Relaxed structures: I-42d ZnSnSb2(101) on P42/mnm SnO2(100)

2 cells of ZnSnSb2(101) on 6 of SnO2(100), with [010] along [001]; the film is strained by +1.9% and +1.1% in the plane and −1.1% along its normal. The learned potential PET-MAD placed the film on the substrate, for up to three pairs of terminations. DFT then relaxed up to 6 Å on each side of the interface, with the rest of the substrate held and the rest of the film rigid, and the same atoms of each slab alone.

The interface (96 O, 32 Sb, 64 Sn and 16 Zn atoms), relaxed in r2SCAN+rVV10:
208
Lattice="6.4097 0 0 0 14.2559 0 0 0 56" pbc="T T F"
O 3.204 1.725 7.22
O 6.409 1.725 7.22
O 3.204 6.477 7.22
O 6.409 6.477 7.22
O 3.204 11.229 7.22
O 6.409 11.229 7.22
Sn 1.601 2.321 8.255
Sn 4.806 2.321 8.255
Sn 1.601 7.073 8.255
Sn 4.806 7.073 8.255
Sn 1.601 11.825 8.255
Sn 4.806 11.825 8.255
O 0 3.425 9.114
O 3.205 3.425 9.114
O 0 8.177 9.114
O 3.205 8.177 9.114
O 0 12.929 9.114
O 3.205 12.929 9.114
O 1.601 0.973 9.772
O 4.806 0.973 9.772
O 1.601 5.725 9.772
O 4.806 5.725 9.772
O 1.601 10.477 9.772
O 4.806 10.477 9.772
Sn 3.203 0.005 10.656
Sn 6.408 0.005 10.656
Sn 3.203 4.757 10.656
Sn 6.408 4.757 10.656
Sn 3.203 9.509 10.656
Sn 6.408 9.509 10.656
O 1.601 3.822 11.564
O 4.806 3.822 11.564
O 1.601 8.574 11.564
O 4.806 8.574 11.564
O 1.601 13.326 11.564
O 4.806 13.326 11.564
O 0 1.451 12.115
O 3.205 1.451 12.115
O 0 6.203 12.115
O 3.205 6.203 12.115
O 0 10.955 12.115
O 3.205 10.955 12.115
Sn 1.602 2.376 13.028
Sn 4.807 2.376 13.028
Sn 1.602 7.128 13.028
Sn 4.807 7.128 13.028
Sn 1.602 11.88 13.028
Sn 4.807 11.88 13.028
O 0 3.299 13.952
O 3.205 3.299 13.952
O 0 8.052 13.952
O 3.205 8.052 13.952
O 0 12.803 13.952
O 3.205 12.803 13.952
O 1.602 0.923 14.481
O 4.807 0.923 14.481
O 1.602 5.676 14.481
O 4.807 5.676 14.481
O 1.602 10.427 14.481
O 4.807 10.427 14.481
Sn 0 0 15.404
Sn 3.205 0 15.404
Sn 0 4.752 15.404
Sn 3.205 4.752 15.404
Sn 0 9.504 15.404
Sn 3.205 9.504 15.404
O 1.602 3.828 16.328
O 4.807 3.828 16.328
O 1.602 8.58 16.328
O 4.807 8.58 16.328
O 1.602 13.332 16.328
O 4.807 13.332 16.328
O 0 1.452 16.857
O 3.205 1.452 16.857
O 0 6.204 16.857
O 3.205 6.204 16.857
O 0 10.956 16.857
O 3.205 10.956 16.857
Sn 1.602 2.376 17.78
Sn 4.807 2.376 17.78
Sn 1.602 7.128 17.78
Sn 4.807 7.128 17.78
Sn 1.602 11.88 17.78
Sn 4.807 11.88 17.78
O 0 3.299 18.704
O 3.205 3.299 18.704
O 0 8.052 18.704
O 3.205 8.052 18.704
O 0 12.803 18.704
O 3.205 12.803 18.704
O 1.602 0.923 19.233
O 4.807 0.923 19.233
O 1.602 5.676 19.233
O 4.807 5.676 19.233
O 1.602 10.427 19.233
O 4.807 10.427 19.233
Sn 0 0 20.156
Sn 3.205 0 20.156
Sn 0 4.752 20.156
Sn 3.205 4.752 20.156
Sn 0 9.504 20.156
Sn 3.205 9.504 20.156
O 1.603 3.823 21.1
O 4.809 3.829 21.1
O 1.595 8.599 21.076
O 4.819 8.59 21.071
O 1.61 13.323 21.093
O 4.797 13.323 21.092
O 0.012 6.223 21.585
O 3.214 6.198 21.604
O 0.002 1.406 21.665
O 3.203 1.421 21.662
O 3.199 10.882 21.738
O 6.409 10.934 21.671
Sn 1.613 2.361 22.55
Sn 4.8 2.373 22.541
Sn 1.597 7.149 22.483
Sn 4.835 7.126 22.483
Sn 1.598 11.9 22.563
Sn 4.8 11.897 22.558
O 3.231 8.106 23.294
O 0.008 3.295 23.431
O 6.401 12.841 23.433
O 3.207 3.326 23.505
O 6.407 8.102 23.508
O 3.195 12.838 23.538
O 1.602 5.765 23.945
O 4.862 5.755 23.994
O 4.799 1.05 24.119
O 1.575 1.02 24.158
O 4.857 10.545 24.171
O 1.549 10.552 24.194
Sn 3.202 9.534 24.651
Sn 0.058 4.729 24.804
Sn 3.203 4.786 24.937
Sn 6.37 14.195 24.893
Sn 3.194 0.014 25.069
Sn 6.399 9.379 25.141
O 1.905 8.359 25.729
O 4.917 4.107 25.928
O 4.487 8.548 25.921
O 1.561 4.149 25.982
O 1.517 13.405 25.963
O 4.835 13.493 25.987
Sb 3.221 7.126 26.723
Sb 3.384 1.777 27.825
Zn 5.018 3.764 27.81
Zn 1.216 12.75 27.772
Sb 0.333 10.159 27.975
Sn 5.395 14.106 28.669
Sn 1.486 7.605 28.941
Sb 0.039 5.093 29.484
Sb 3.186 12.552 29.531
Sn 1.817 2.858 30.076
Sn 4.722 10.248 30.063
Sb 0.088 0.877 31.089
Sb 3.335 7.965 31.051
Zn 4.945 5.865 31.552
Zn 1.666 13.101 31.627
Sb 3.462 3.799 32.21
Sb 0.205 10.939 32.157
Zn 4.899 1.721 32.931
Zn 1.695 8.848 32.931
Sb 0.105 6.786 33.48
Sb 3.31 13.914 33.48
Sn 1.688 4.571 34.325
Sn 4.893 11.698 34.325
Sb 6.349 2.435 35.023
Sb 3.144 9.563 35.023
Sn 1.691 0.3 35.718
Sn 4.896 7.428 35.718
Sb 3.309 5.215 36.563
Sb 0.105 12.343 36.563
Zn 4.897 3.154 37.111
Zn 1.692 10.282 37.111
Sb 3.469 1.02 37.806
Sb 0.265 8.148 37.806
Zn 1.695 6.012 38.497
Zn 4.899 13.14 38.497
Sb 0.105 3.95 39.046
Sb 3.31 11.078 39.046
Sn 1.688 1.734 39.891
Sn 4.893 8.862 39.891
Sb 3.144 6.726 40.589
Sb 6.349 13.854 40.589
Sn 4.896 4.591 41.284
Sn 1.691 11.719 41.284
Sb 3.309 2.379 42.129
Sb 0.105 9.507 42.129
Zn 4.897 0.318 42.677
Zn 1.692 7.446 42.677
Sb 0.265 5.312 43.372
Sb 3.469 12.44 43.372
Zn 1.719 3.199 44.084
Zn 4.847 10.257 44.058
Sb 0.084 1.14 44.539
Sb 3.219 8.277 44.659
Sn 1.65 13.205 45.431
Sn 4.94 6.161 45.463
Sb 3.225 3.998 46.115
Sb 0.098 10.871 46.07
Sn 4.962 1.844 46.832
Sn 1.987 8.86 47.222
Zn 4.738 12.333 47.238
Zn 1.146 4.452 47.723
Sb 6.391 6.801 47.778
Sb 2.994 14.182 47.77
Sb 0.499 2.162 48.802

The strained slab of I-42d ZnSnSb2(101) alone (32 Sb, 16 Sn and 16 Zn atoms), relaxed in r2SCAN+rVV10:
64
Lattice="6.4097 0 0 0 14.2559 0 0 0 35.84" pbc="T T F"
Sb 3.964 7.041 6.931
Sb 6.006 8.971 7.736
Sb 3.404 2.345 7.805
Zn 4.613 4.706 7.982
Zn 0.978 13.162 8.328
Sn 5.127 0.226 8.787
Sn 1.804 7.353 8.809
Sb 3.23 12.45 9.53
Sb 0.234 5.104 9.553
Sn 4.848 10.067 10.129
Sn 1.934 2.949 10.195
Sb 0.175 0.912 11.137
Sb 3.297 7.952 11.139
Zn 5.042 5.931 11.553
Zn 1.734 13.087 11.647
Sb 0.245 10.948 12.213
Sb 3.559 3.854 12.323
Zn 4.938 1.73 12.998
Zn 1.733 8.858 12.998
Sb 0.144 6.796 13.547
Sb 3.349 13.924 13.547
Sn 1.727 4.58 14.392
Sn 4.931 11.708 14.392
Sb 6.388 2.444 15.09
Sb 3.183 9.572 15.09
Sn 1.73 0.309 15.784
Sn 4.935 7.437 15.784
Sb 3.348 5.224 16.63
Sb 0.143 12.352 16.63
Zn 4.936 3.164 17.177
Zn 1.731 10.292 17.177
Sb 3.508 1.03 17.872
Sb 0.303 8.158 17.872
Zn 1.733 6.022 18.563
Zn 4.938 13.15 18.563
Sb 0.144 3.96 19.113
Sb 3.349 11.088 19.113
Sn 1.727 1.744 19.958
Sn 4.931 8.872 19.958
Sb 3.183 6.736 20.656
Sb 6.388 13.864 20.656
Sn 4.935 4.601 21.35
Sn 1.73 11.729 21.35
Sb 3.348 2.388 22.195
Sb 0.143 9.516 22.195
Zn 4.936 0.327 22.743
Zn 1.731 7.455 22.743
Sb 0.303 5.321 23.438
Sb 3.508 12.449 23.438
Zn 4.886 10.266 24.125
Zn 1.758 3.208 24.151
Sb 0.123 1.149 24.606
Sb 3.258 8.287 24.726
Sn 4.979 6.17 25.53
Sn 1.689 13.214 25.497
Sb 0.137 10.881 26.137
Sb 3.264 4.007 26.182
Sn 5.001 1.853 26.899
Sn 2.026 8.869 27.289
Zn 4.776 12.342 27.305
Zn 1.185 4.462 27.79
Sb 0.02 6.81 27.845
Sb 3.033 14.191 27.837
Sb 0.538 2.171 28.869

The interface (96 O, 32 Sb, 64 Sn and 16 Zn atoms), relaxed in r2SCAN+rVV10:
208
Lattice="6.4097 0 0 0 14.2559 0 0 0 56" pbc="T T F"
O 3.204 1.725 6.841
O 6.409 1.725 6.841
O 3.204 6.477 6.841
O 6.409 6.477 6.841
O 3.204 11.229 6.841
O 6.409 11.229 6.841
Sn 1.601 2.321 7.876
Sn 4.806 2.321 7.876
Sn 1.601 7.073 7.876
Sn 4.806 7.073 7.876
Sn 1.601 11.825 7.876
Sn 4.806 11.825 7.876
O 0 3.425 8.735
O 3.205 3.425 8.735
O 0 8.177 8.735
O 3.205 8.177 8.735
O 0 12.929 8.735
O 3.205 12.929 8.735
O 1.601 0.973 9.393
O 4.806 0.973 9.393
O 1.601 5.725 9.393
O 4.806 5.725 9.393
O 1.601 10.477 9.393
O 4.806 10.477 9.393
Sn 3.203 0.005 10.277
Sn 6.408 0.005 10.277
Sn 3.203 4.757 10.277
Sn 6.408 4.757 10.277
Sn 3.203 9.509 10.277
Sn 6.408 9.509 10.277
O 1.601 3.822 11.185
O 4.806 3.822 11.185
O 1.601 8.574 11.185
O 4.806 8.574 11.185
O 1.601 13.326 11.185
O 4.806 13.326 11.185
O 0 1.451 11.737
O 3.205 1.451 11.737
O 0 6.203 11.737
O 3.205 6.203 11.737
O 0 10.955 11.737
O 3.205 10.955 11.737
Sn 1.602 2.376 12.649
Sn 4.807 2.376 12.649
Sn 1.602 7.128 12.649
Sn 4.807 7.128 12.649
Sn 1.602 11.88 12.649
Sn 4.807 11.88 12.649
O 0 3.299 13.573
O 3.205 3.299 13.573
O 0 8.052 13.573
O 3.205 8.052 13.573
O 0 12.803 13.573
O 3.205 12.803 13.573
O 1.602 0.923 14.102
O 4.807 0.923 14.102
O 1.602 5.676 14.102
O 4.807 5.676 14.102
O 1.602 10.427 14.102
O 4.807 10.427 14.102
Sn 0 0 15.025
Sn 3.205 0 15.025
Sn 0 4.752 15.025
Sn 3.205 4.752 15.025
Sn 0 9.504 15.025
Sn 3.205 9.504 15.025
O 1.602 3.828 15.949
O 4.807 3.828 15.949
O 1.602 8.58 15.949
O 4.807 8.58 15.949
O 1.602 13.332 15.949
O 4.807 13.332 15.949
O 0 1.452 16.478
O 3.205 1.452 16.478
O 0 6.204 16.478
O 3.205 6.204 16.478
O 0 10.956 16.478
O 3.205 10.956 16.478
Sn 1.602 2.376 17.401
Sn 4.807 2.376 17.401
Sn 1.602 7.128 17.401
Sn 4.807 7.128 17.401
Sn 1.602 11.88 17.401
Sn 4.807 11.88 17.401
O 0 3.299 18.325
O 3.205 3.299 18.325
O 0 8.052 18.325
O 3.205 8.052 18.325
O 0 12.803 18.325
O 3.205 12.803 18.325
O 1.602 0.923 18.854
O 4.807 0.923 18.854
O 1.602 5.676 18.854
O 4.807 5.676 18.854
O 1.602 10.427 18.854
O 4.807 10.427 18.854
Sn 0 0 19.777
Sn 3.205 0 19.777
Sn 0 4.752 19.777
Sn 3.205 4.752 19.777
Sn 0 9.504 19.777
Sn 3.205 9.504 19.777
O 1.607 3.824 20.694
O 4.803 3.82 20.688
O 1.605 8.58 20.713
O 4.806 8.579 20.717
O 1.606 13.336 20.685
O 4.802 13.331 20.685
O 0 6.196 21.242
O 0 10.954 21.248
O 3.202 10.955 21.249
O 0.001 1.418 21.256
O 3.2 1.431 21.253
O 3.212 6.189 21.256
Sn 1.606 11.928 22.134
Sn 4.798 11.909 22.135
Sn 1.615 2.377 22.164
Sn 4.791 2.368 22.155
Sn 1.603 7.111 22.151
Sn 4.815 7.1 22.165
O 6.402 3.336 22.956
O 6.396 12.844 23.046
O 3.212 3.368 23.072
O 0 8.095 23.062
O 3.214 8.063 23.072
O 3.21 12.86 23.082
O 1.611 10.57 23.642
O 1.591 1.039 23.719
O 4.796 1.02 23.707
O 1.574 5.78 23.686
O 4.853 5.762 23.733
O 4.804 10.559 23.68
Sn 0.025 4.624 24.468
Sn 0.029 9.52 24.475
Sn 3.186 9.488 24.48
Sn 3.184 14.218 24.632
Sn 6.397 14.196 24.55
Sn 3.178 4.73 24.652
O 4.909 3.807 25.498
O 1.531 3.855 25.488
O 1.605 8.922 25.588
O 4.816 8.936 25.567
O 1.557 13.485 25.567
O 4.822 13.614 25.672
Sb 3.421 6.041 27.189
Zn 5.01 7.972 27.236
Zn 4.724 3.745 27.48
Sb 3.197 1.637 27.696
Sb 0.481 9.276 28.346
Sn 1.527 6.77 29.05
Sn 4.616 13.898 29.058
Sb 3.082 11.564 29.187
Sb 6.314 4.475 29.43
Sn 1.749 2.414 30.047
Sn 4.84 9.589 30.286
Sb 0.198 0.202 30.97
Sb 3.388 7.274 31.126
Zn 1.801 12.361 31.436
Zn 4.934 5.174 31.569
Sb 3.471 3.085 32.224
Sb 0.311 10.285 32.28
Zn 4.922 0.991 32.928
Zn 1.717 8.119 32.928
Sb 0.127 6.057 33.477
Sb 3.332 13.185 33.477
Sn 1.71 3.841 34.322
Sn 4.915 10.969 34.322
Sb 6.371 1.705 35.02
Sb 3.166 8.833 35.02
Sn 4.919 6.698 35.715
Sn 1.714 13.826 35.715
Sb 3.332 4.486 36.56
Sb 0.127 11.614 36.56
Zn 4.92 2.425 37.108
Zn 1.715 9.553 37.108
Sb 3.492 0.291 37.803
Sb 0.287 7.419 37.803
Zn 1.717 5.283 38.494
Zn 4.922 12.411 38.494
Sb 0.127 3.221 39.043
Sb 3.332 10.349 39.043
Sn 1.71 1.005 39.888
Sn 4.915 8.133 39.888
Sb 3.166 5.997 40.586
Sb 6.371 13.125 40.586
Sn 4.919 3.862 41.281
Sn 1.714 10.99 41.281
Sb 3.332 1.649 42.126
Sb 0.127 8.777 42.126
Zn 1.715 6.717 42.674
Zn 4.92 13.845 42.674
Sb 0.287 4.583 43.369
Sb 3.492 11.71 43.369
Zn 1.694 2.438 44.03
Zn 5.035 9.685 44.142
Sb 3.431 7.561 44.523
Sb 0.135 0.378 44.575
Sn 4.906 5.31 45.462
Sn 1.705 12.41 45.459
Sb 3.155 3.178 46.088
Sn 1.373 8.059 46.308
Sb 6.31 10.397 46.387
Sn 4.91 1.042 46.808
Sb 3.447 12.99 47.647
Zn 1.183 3.791 47.709
Sb 6.371 6.128 47.759
Zn 1.67 0.392 48.41
Sb 6.266 1.998 49.104

The strained slab of I-42d ZnSnSb2(101) alone (32 Sb, 16 Sn and 16 Zn atoms), relaxed in r2SCAN+rVV10:
64
Lattice="6.4097 0 0 0 14.2559 0 0 0 35.84" pbc="T T F"
Sb 3.047 5.754 6.594
Zn 4.859 7.359 7.275
Sb 3.151 1.644 7.971
Zn 4.367 3.981 8.014
Sb 0.235 9.001 8.056
Sn 1.709 6.697 8.897
Sb 3.106 11.575 9.332
Sn 4.522 13.954 9.45
Sb 6.35 4.579 9.615
Sn 1.68 2.449 10.265
Sn 4.918 9.557 10.265
Sb 3.331 7.345 11.14
Sb 0.231 0.175 11.187
Zn 1.827 12.31 11.591
Zn 4.894 5.286 11.694
Sb 3.473 3.147 12.354
Sb 0.281 10.276 12.354
Zn 4.916 1.028 13.043
Zn 1.712 8.156 13.043
Sb 0.122 6.094 13.593
Sb 3.327 13.222 13.593
Sn 1.705 3.878 14.438
Sn 4.91 11.006 14.438
Sb 6.366 1.742 15.135
Sb 3.161 8.87 15.135
Sn 4.913 6.735 15.83
Sn 1.708 13.863 15.83
Sb 3.326 4.522 16.675
Sb 0.122 11.65 16.675
Zn 4.914 2.462 17.223
Zn 1.709 9.59 17.223
Sb 3.486 0.328 17.918
Sb 0.281 7.456 17.918
Zn 1.712 5.32 18.609
Zn 4.916 12.448 18.609
Sb 0.122 3.258 19.158
Sb 3.327 10.386 19.158
Sn 1.705 1.042 20.003
Sn 4.91 8.17 20.003
Sb 3.161 6.034 20.701
Sb 6.366 13.162 20.701
Sn 4.913 3.899 21.396
Sn 1.708 11.027 21.396
Sb 3.326 1.686 22.241
Sb 0.122 8.814 22.241
Zn 1.709 6.753 22.789
Zn 4.914 13.881 22.789
Sb 0.281 4.619 23.484
Sb 3.486 11.747 23.484
Zn 1.689 2.475 24.145
Zn 5.03 9.722 24.257
Sb 3.425 7.598 24.638
Sb 0.13 0.414 24.69
Sn 4.9 5.347 25.577
Sn 1.699 12.447 25.574
Sb 3.15 3.215 26.203
Sn 1.367 8.095 26.423
Sb 6.305 10.434 26.502
Sn 4.905 1.078 26.924
Zn 1.177 3.827 27.825
Sb 3.441 13.027 27.762
Sb 6.366 6.165 27.874
Zn 1.665 0.429 28.526
Sb 6.261 2.035 29.219
